Relaxed structures from a DFT study of Mg on Ga's site at the Ga core of the 30° Shockley partial in GaAs (F-43m)

They can include metastable forms and reference structures, such as a clean host or a free molecule. Learned potentials proposed many of the starting structures, and made any amorphous part.

The defect in the dipole's cell (As288Ga287Mg, charge -1), relaxed in r2SCAN:
576
Lattice="21.4436 -19.6645 0.9696 20.3312 19.6645 -0.8532 0 0 16.0337" pbc="T T T"
As 12.493 9.397 -0.361
Ga 28.727 10.243 -0.278
As 17.192 6.127 -0.186
Ga 26.455 6.955 -0.196
As 19.488 9.396 -0.165
As 26.429 9.401 -0.203
Ga 14.826 10.205 -0.237
Ga 21.805 10.214 -0.155
As 14.851 12.668 -0.214
As 21.913 2.853 -0.064
Ga 17.247 3.672 -0.12
Ga 24.211 3.677 -0.085
As 24.153 6.128 -0.143
Ga 19.509 6.941 -0.149
As 21.811 12.668 -0.123
Ga 17.183 13.484 -0.136
Ga 24.125 13.492 -0.146
As 17.242 15.942 -0.053
As 24.158 15.944 -0.073
Ga 15.155 0.39 0.039
Ga 19.577 16.775 -0.022
As 12.893 -0.438 0.064
Ga 22.038 0.402 0.059
Ga 12.952 -2.891 0.262
Ga 26.86 -2.871 0.255
As 29.295 -6.945 0.408
As 31.658 -3.591 0.42
Ga 10.731 -6.249 0.468
Ga 31.622 -6.079 0.503
As 10.717 -3.845 0.471
As 8.399 -6.993 0.605
Ga 6.132 -2.871 0.737
Ga 34.058 -2.88 0.807
As 6.214 -0.41 0.929
Ga 3.958 0.419 0.971
As 34.375 -0.464 1.091
As 41.196 -0.426 1.106
Mg 32.14 0.619 1.142
Ga 38.916 0.412 1.156
As 4.227 2.874 1.206
Ga 6.596 3.662 1.286
Ga 34.514 3.801 1.449
As 6.641 6.129 1.375
As 34.553 6.227 1.513
Ga 8.986 6.915 1.55
Ga 11.325 10.238 1.618
As 11.416 2.791 1.674
As 32.23 3.062 1.652
As 13.686 6.118 1.717
Ga 29.911 7.007 1.686
As 29.896 9.441 1.704
Ga 13.728 3.654 1.788
Ga 27.662 3.699 1.846
As 27.621 6.149 1.803
Ga 16.01 6.936 1.802
As 15.999 9.395 1.781
As 22.962 9.393 1.846
Ga 18.323 10.21 1.836
Ga 25.27 10.213 1.811
As 25.268 12.659 1.841
As 9.514 -0.612 1.944
As 18.433 2.854 1.907
As 25.378 2.857 1.926
Ga 20.738 3.672 1.924
As 20.679 6.125 1.864
Ga 22.987 6.942 1.859
As 18.34 12.667 1.868
Ga 20.662 13.488 1.891
Ga 11.703 0.357 2.047
Ga 25.525 0.406 2.048
As 20.711 15.943 1.97
Ga 23.032 16.778 1.956
As 16.29 -0.419 2.078
As 23.228 -0.419 2.07
As 30.093 -0.429 2.114
Ga 18.577 0.404 2.054
As 18.732 -16.788 2.191
Ga 21.049 -15.959 2.169
As 21.11 -13.503 2.245
As 21.048 -3.683 2.192
Ga 16.402 -2.87 2.201
Ga 23.358 -2.871 2.201
Ga 23.433 -12.689 2.262
Ga 16.523 -12.643 2.293
As 16.515 -10.201 2.324
As 23.45 -10.232 2.289
Ga 18.823 -9.394 2.284
Ga 25.775 -9.426 2.338
As 25.762 -6.969 2.312
As 18.796 -6.946 2.268
Ga 14.159 -6.148 2.333
Ga 21.106 -6.135 2.257
As 14.111 -3.7 2.272
As 28.044 -3.708 2.298
Ga 30.353 -2.848 2.34
Ga 28.085 -6.161 2.385
As 30.448 -10.269 2.484
Ga 11.883 -9.434 2.451
As 11.87 -7.003 2.473
As 32.787 -6.947 2.542
Ga 9.555 -2.963 2.458
Ga 7.241 -6.184 2.627
As 7.254 -3.751 2.694
Ga 35.13 -6.174 2.755
As 35.182 -3.715 2.836
Ga 37.53 -2.889 2.926
Ga 7.535 0.382 2.927
As 2.823 -0.422 2.966
Ga 0.549 0.417 3.022
As 37.717 -0.424 3.135
Ga 35.442 0.445 3.13
As 7.789 2.828 3.296
As 35.611 2.898 3.419
Ga 33.386 6.996 3.542
Ga 10.166 3.581 3.602
Ga 31.052 3.806 3.645
As 10.163 6.07 3.587
As 12.494 9.399 3.649
As 31.064 6.232 3.686
Ga 12.49 6.921 3.695
Ga 28.736 10.24 3.724
As 14.932 2.844 3.834
As 17.191 6.123 3.823
Ga 26.457 6.959 3.811
As 19.49 9.393 3.843
As 26.433 9.406 3.805
Ga 14.825 10.209 3.774
As 14.847 12.674 3.801
As 21.913 2.853 3.941
As 28.809 2.892 3.866
Ga 17.247 3.667 3.89
Ga 24.21 3.677 3.921
As 24.155 6.129 3.863
Ga 19.508 6.938 3.86
Ga 21.806 10.213 3.853
As 21.817 12.667 3.884
Ga 17.179 13.487 3.872
Ga 24.132 13.493 3.861
As 24.174 15.946 3.933
Ga 28.916 0.444 4.027
As 17.233 15.946 3.955
Ga 19.567 16.776 3.986
As 12.809 -0.443 4.109
As 19.76 -0.418 4.063
As 26.652 -0.424 4.1
Ga 15.097 0.394 4.061
Ga 22.05 0.402 4.054
As 22.187 -16.785 4.165
Ga 17.594 -15.953 4.211
Ga 24.524 -15.962 4.185
As 17.574 -3.689 4.207
As 24.536 -3.692 4.23
Ga 19.873 -2.87 4.183
As 17.645 -13.497 4.285
As 24.587 -13.504 4.268
Ga 19.96 -12.68 4.257
Ga 26.925 -12.702 4.338
As 19.971 -10.225 4.286
Ga 15.35 -9.404 4.339
Ga 22.288 -9.412 4.29
As 15.326 -6.959 4.327
As 22.27 -6.957 4.271
Ga 17.629 -6.139 4.272
Ga 24.589 -6.149 4.301
Ga 12.944 -2.89 4.275
Ga 26.855 -2.877 4.267
As 13.048 -10.237 4.43
As 26.949 -10.237 4.356
As 29.287 -6.954 4.418
As 31.622 -3.618 4.419
Ga 29.283 -9.429 4.464
Ga 10.7 -6.167 4.479
Ga 31.617 -6.104 4.514
As 10.665 -3.726 4.484
As 8.395 -6.988 4.611
Ga 6.162 -2.894 4.74
Ga 33.985 -2.885 4.823
As 6.312 -0.433 4.894
Ga 4.031 0.412 4.959
As 34.259 -0.418 5.142
As 41.139 -0.422 5.116
Ga 38.852 0.419 5.167
As 4.243 2.871 5.209
Ga 6.605 3.667 5.287
As 6.646 6.132 5.379
Ga 34.537 3.767 5.469
As 34.534 6.2 5.532
Ga 32.183 0.664 5.607
Ga 8.991 6.913 5.559
Ga 11.327 10.238 5.628
As 11.396 2.793 5.681
As 32.21 3.046 5.67
As 13.682 6.111 5.728
Ga 29.903 7.012 5.706
As 29.894 9.444 5.714
Ga 13.722 3.644 5.802
As 27.613 6.153 5.814
Ga 16.008 6.931 5.811
As 15.999 9.391 5.787
Ga 18.324 10.208 5.842
Ga 25.27 10.21 5.82
As 18.437 2.853 5.915
As 25.365 2.857 5.936
Ga 20.742 3.67 5.934
Ga 27.646 3.707 5.866
As 20.681 6.123 5.871
Ga 22.989 6.94 5.867
As 22.962 9.391 5.853
As 18.343 12.665 5.87
As 25.266 12.655 5.852
Ga 20.665 13.488 5.894
Ga 18.591 0.403 6.048
As 20.717 15.943 5.968
Ga 23.038 16.781 5.956
As 16.307 -0.422 6.062
As 23.192 -0.425 6.084
As 30.109 -0.415 6.082
Ga 11.595 0.36 6.086
Ga 25.474 0.405 6.071
As 18.716 -16.785 6.203
Ga 21.04 -15.958 6.178
As 21.04 -3.689 6.203
Ga 16.405 -2.873 6.202
Ga 23.348 -2.876 6.212
As 21.105 -13.502 6.255
Ga 16.511 -12.661 6.306
Ga 23.43 -12.685 6.271
As 16.505 -10.215 6.336
As 23.452 -10.227 6.298
Ga 18.816 -9.403 6.294
Ga 25.779 -9.42 6.348
As 18.789 -6.953 6.279
As 25.77 -6.959 6.322
Ga 14.161 -6.151 6.336
Ga 21.099 -6.141 6.267
As 14.115 -3.705 6.274
As 28.06 -3.679 6.314
Ga 11.882 -9.437 6.443
As 11.871 -7.007 6.447
Ga 28.097 -6.145 6.397
Ga 30.397 -2.87 6.378
As 30.45 -10.27 6.494
As 32.785 -6.947 6.556
Ga 7.239 -6.191 6.639
Ga 9.541 -2.972 6.552
As 7.242 -3.759 6.721
Ga 35.122 -6.151 6.762
As 35.158 -3.681 6.849
Ga 37.517 -2.885 6.932
As 2.842 -0.418 6.939
As 9.577 -0.606 7.006
Ga 0.563 0.417 6.994
Ga 7.402 0.396 6.955
As 37.661 -0.418 7.151
Ga 35.373 0.458 7.265
As 7.768 2.832 7.304
As 35.597 2.906 7.466
Ga 10.158 3.572 7.619
As 10.159 6.064 7.599
Ga 33.378 6.999 7.564
Ga 31.044 3.778 7.733
As 31.062 6.212 7.69
Ga 12.487 6.919 7.704
As 12.494 9.397 7.658
Ga 28.728 10.241 7.732
As 14.941 2.841 7.842
As 17.194 6.124 7.83
Ga 26.453 6.953 7.828
As 19.49 9.394 7.85
As 26.429 9.4 7.815
Ga 14.825 10.21 7.776
As 14.851 12.676 7.797
As 28.792 2.892 7.875
Ga 17.249 3.67 7.896
Ga 24.211 3.676 7.939
As 24.151 6.127 7.875
Ga 19.511 6.939 7.867
Ga 21.806 10.212 7.861
As 21.813 12.666 7.891
Ga 17.184 13.485 7.873
Ga 24.127 13.491 7.869
As 17.243 15.943 7.948
As 24.161 15.943 7.94
As 21.913 2.852 7.954
Ga 19.577 16.776 7.984
As 12.895 -0.439 8.082
As 19.742 -0.418 8.08
As 26.65 -0.422 8.081
Ga 15.157 0.389 8.056
Ga 22.034 0.4 8.076
Ga 28.916 0.452 8.05
As 22.191 -16.786 8.166
Ga 17.586 -15.953 8.228
Ga 24.529 -15.962 8.186
As 17.566 -3.688 8.218
As 24.533 -3.692 8.237
Ga 19.866 -2.87 8.194
As 17.639 -13.498 8.298
As 24.59 -13.504 8.272
Ga 19.956 -12.681 8.267
Ga 26.928 -12.704 8.345
As 19.97 -10.227 8.295
Ga 22.287 -9.413 8.299
As 15.319 -6.959 8.338
As 22.269 -6.958 8.279
Ga 17.623 -6.138 8.282
Ga 24.588 -6.148 8.31
Ga 12.953 -2.892 8.279
Ga 26.848 -2.873 8.282
As 13.037 -10.227 8.439
As 26.951 -10.237 8.365
Ga 15.344 -9.406 8.35
As 29.29 -6.948 8.429
Ga 29.284 -9.424 8.472
Ga 10.731 -6.251 8.484
Ga 31.62 -6.094 8.527
As 10.717 -3.846 8.487
As 31.641 -3.608 8.453
As 8.399 -6.995 8.618
Ga 6.134 -2.87 8.751
Ga 34 -2.812 8.861
As 6.219 -0.409 8.939
Ga 3.965 0.42 8.977
As 41.181 -0.422 9.097
Ga 38.897 0.417 9.142
As 34.136 -0.359 9.243
As 4.23 2.875 9.22
Ga 6.599 3.662 9.302
As 6.644 6.13 9.392
Ga 34.488 3.761 9.515
As 34.53 6.196 9.548
Ga 8.988 6.917 9.567
Ga 11.328 10.241 9.637
As 11.417 2.791 9.691
As 32.187 3.007 9.71
As 13.687 6.117 9.735
Ga 29.899 7.02 9.706
As 29.892 9.451 9.717
Ga 13.729 3.654 9.805
As 27.618 6.146 9.825
Ga 16.011 6.935 9.816
As 16.001 9.394 9.791
Ga 18.325 10.209 9.849
Ga 25.27 10.214 9.829
As 18.433 2.854 9.925
Ga 20.74 3.671 9.944
Ga 27.665 3.694 9.907
As 20.679 6.124 9.881
Ga 22.987 6.942 9.878
As 22.961 9.393 9.863
As 18.342 12.666 9.878
As 25.267 12.66 9.858
Ga 20.664 13.488 9.903
As 9.514 -0.611 9.958
As 25.376 2.858 9.951
As 20.714 15.943 9.977
Ga 23.034 16.779 9.966
As 16.291 -0.419 10.096
As 23.214 -0.422 10.091
As 30.034 -0.411 10.053
Ga 11.703 0.356 10.063
Ga 18.578 0.403 10.073
Ga 25.505 0.406 10.08
As 18.726 -16.788 10.206
Ga 21.046 -15.958 10.181
As 21.043 -3.687 10.21
Ga 16.402 -2.87 10.218
Ga 23.352 -2.874 10.222
As 21.108 -13.503 10.261
Ga 16.505 -12.662 10.32
Ga 23.432 -12.687 10.278
As 16.506 -10.215 10.343
As 23.451 -10.23 10.306
Ga 18.816 -9.403 10.302
As 18.791 -6.953 10.285
As 25.766 -6.962 10.331
Ga 14.158 -6.148 10.35
Ga 21.102 -6.14 10.275
As 14.111 -3.701 10.289
As 28.046 -3.687 10.324
Ga 25.777 -9.421 10.356
Ga 28.091 -6.146 10.407
Ga 30.363 -2.834 10.374
Ga 32.164 0.664 10.401
As 30.45 -10.267 10.502
Ga 11.882 -9.434 10.47
As 11.87 -7.003 10.49
Ga 9.555 -2.962 10.474
As 32.793 -6.944 10.563
Ga 7.239 -6.181 10.64
As 7.253 -3.749 10.708
Ga 35.135 -6.158 10.761
As 35.193 -3.696 10.837
Ga 37.55 -2.892 10.934
Ga 7.534 0.382 10.944
As 2.831 -0.422 10.967
Ga 0.56 0.42 11.012
As 37.782 -0.436 11.134
Ga 35.507 0.377 11.206
As 7.789 2.828 11.312
As 35.62 2.859 11.456
Ga 10.166 3.581 11.618
As 10.163 6.07 11.603
Ga 33.383 7.005 11.574
Ga 31.084 3.864 11.732
As 31.052 6.275 11.703
Ga 12.49 6.921 11.712
As 12.495 9.398 11.666
Ga 28.731 10.251 11.738
As 17.19 6.124 11.839
Ga 26.457 6.959 11.834
As 26.431 9.407 11.823
Ga 14.828 10.206 11.782
As 14.855 12.667 11.801
As 14.932 2.845 11.851
As 28.845 2.874 11.893
Ga 17.246 3.668 11.907
Ga 24.212 3.677 11.947
As 24.155 6.13 11.882
Ga 19.508 6.94 11.877
As 19.488 9.396 11.859
Ga 21.805 10.215 11.87
As 21.815 12.67 11.9
Ga 17.185 13.481 11.885
Ga 24.13 13.495 11.878
As 24.17 15.948 11.949
As 21.915 2.854 11.961
As 17.247 15.937 11.964
Ga 19.577 16.773 11.996
As 12.808 -0.441 12.126
As 19.759 -0.417 12.083
As 26.648 -0.419 12.117
Ga 15.097 0.394 12.078
Ga 22.049 0.403 12.079
Ga 28.931 0.402 12.088
As 22.19 -16.783 12.175
Ga 17.584 -15.957 12.229
Ga 24.526 -15.959 12.197
As 17.574 -3.688 12.225
As 24.535 -3.692 12.249
Ga 19.872 -2.868 12.201
As 17.645 -13.5 12.304
As 24.591 -13.501 12.282
Ga 19.959 -12.681 12.274
As 19.971 -10.226 12.303
Ga 22.288 -9.412 12.306
As 15.327 -6.956 12.344
As 22.27 -6.957 12.288
Ga 17.63 -6.137 12.289
Ga 24.589 -6.147 12.319
Ga 12.944 -2.888 12.291
Ga 26.85 -2.868 12.296
Ga 26.928 -12.697 12.354
As 13.051 -10.229 12.449
As 26.954 -10.231 12.372
Ga 15.352 -9.4 12.358
As 29.299 -6.94 12.434
As 31.658 -3.585 12.44
Ga 29.288 -9.418 12.48
Ga 10.699 -6.163 12.495
Ga 31.628 -6.075 12.528
As 10.664 -3.722 12.501
As 8.392 -6.979 12.625
Ga 6.159 -2.894 12.756
Ga 34.046 -2.851 12.845
As 6.307 -0.433 12.91
Ga 32.276 0.669 12.903
Ga 4.024 0.412 12.974
As 41.196 -0.427 13.115
As 34.405 -0.433 13.237
Ga 38.93 0.421 13.156
As 4.241 2.872 13.224
Ga 6.603 3.667 13.303
As 6.646 6.133 13.395
Ga 34.525 3.759 13.488
As 34.544 6.197 13.549
Ga 8.99 6.915 13.574
Ga 11.326 10.244 13.643
As 11.395 2.793 13.697
As 32.235 3 13.682
As 13.681 6.111 13.745
Ga 29.889 7.046 13.717
As 29.888 9.47 13.729
Ga 13.721 3.644 13.818
As 27.617 6.146 13.831
Ga 16.007 6.933 13.827
As 15.998 9.393 13.802
Ga 25.269 10.213 13.837
As 18.436 2.856 13.932
Ga 27.673 3.69 13.881
As 20.68 6.125 13.889
Ga 22.989 6.942 13.885
As 22.961 9.393 13.871
Ga 18.323 10.209 13.86
As 18.341 12.666 13.891
As 25.264 12.658 13.869
Ga 20.663 13.489 13.913
As 25.379 2.86 13.957
Ga 20.741 3.673 13.951
As 20.714 15.944 13.989
Ga 23.035 16.782 13.976
As 16.306 -0.42 14.079
As 23.201 -0.422 14.106
As 30.279 -0.335 14.078
Ga 11.591 0.36 14.103
Ga 18.59 0.405 14.067
Ga 25.486 0.408 14.093
As 18.731 -16.782 14.212
Ga 21.047 -15.954 14.191
As 21.042 -3.687 14.22
Ga 16.405 -2.87 14.219
Ga 23.349 -2.873 14.23
As 21.113 -13.498 14.269
Ga 16.513 -12.656 14.323
Ga 23.435 -12.68 14.287
As 23.457 -10.222 14.314
Ga 18.819 -9.4 14.311
As 18.792 -6.95 14.296
As 25.78 -6.95 14.337
Ga 21.101 -6.138 14.284
As 14.116 -3.701 14.29
As 28.085 -3.659 14.325
As 16.51 -10.211 14.352
Ga 25.784 -9.412 14.365
Ga 14.162 -6.147 14.352
Ga 28.107 -6.125 14.411
Ga 30.414 -2.787 14.373
As 30.451 -10.269 14.509
Ga 11.882 -9.427 14.459
As 11.871 -6.998 14.463
As 32.79 -6.941 14.568
Ga 9.539 -2.97 14.569
Ga 7.238 -6.19 14.659
As 7.24 -3.758 14.739
Ga 35.138 -6.179 14.769
As 35.202 -3.727 14.842
Ga 37.549 -2.892 14.946
As 9.572 -0.604 15.026
As 2.844 -0.418 14.962
Ga 0.567 0.418 15.021
Ga 7.395 0.395 14.974
As 37.819 -0.437 15.146
Ga 35.568 0.419 15.229
As 7.764 2.831 15.321
As 35.631 2.887 15.465
Ga 10.156 3.571 15.635
As 10.157 6.063 15.615
Ga 33.383 7.014 15.566
Ga 31.085 3.822 15.714
As 31.062 6.247 15.681
Ga 12.486 6.919 15.72
As 14.94 2.841 15.859
As 28.835 2.883 15.89
As 19.744 -0.416 16.097
As 26.692 -0.419 16.089
Ga 28.983 0.421 16.071
As 22.192 -16.784 16.183
Ga 24.529 -15.962 16.204
Ga 17.597 -15.949 16.24
As 17.568 -3.684 16.235
Ga 19.868 -2.867 16.21
As 17.653 -13.493 16.311
As 24.591 -13.504 16.288
Ga 19.965 -12.677 16.282
As 19.976 -10.222 16.311
Ga 22.292 -9.409 16.314
As 22.274 -6.954 16.295
Ga 17.626 -6.134 16.298
Ga 24.593 -6.145 16.323
As 24.541 -3.688 16.251
Ga 26.929 -12.703 16.362
As 26.953 -10.236 16.381
Ga 15.348 -9.397 16.364
As 15.322 -6.952 16.354
As 13.041 -10.213 16.452
Ga 29.286 -9.422 16.486
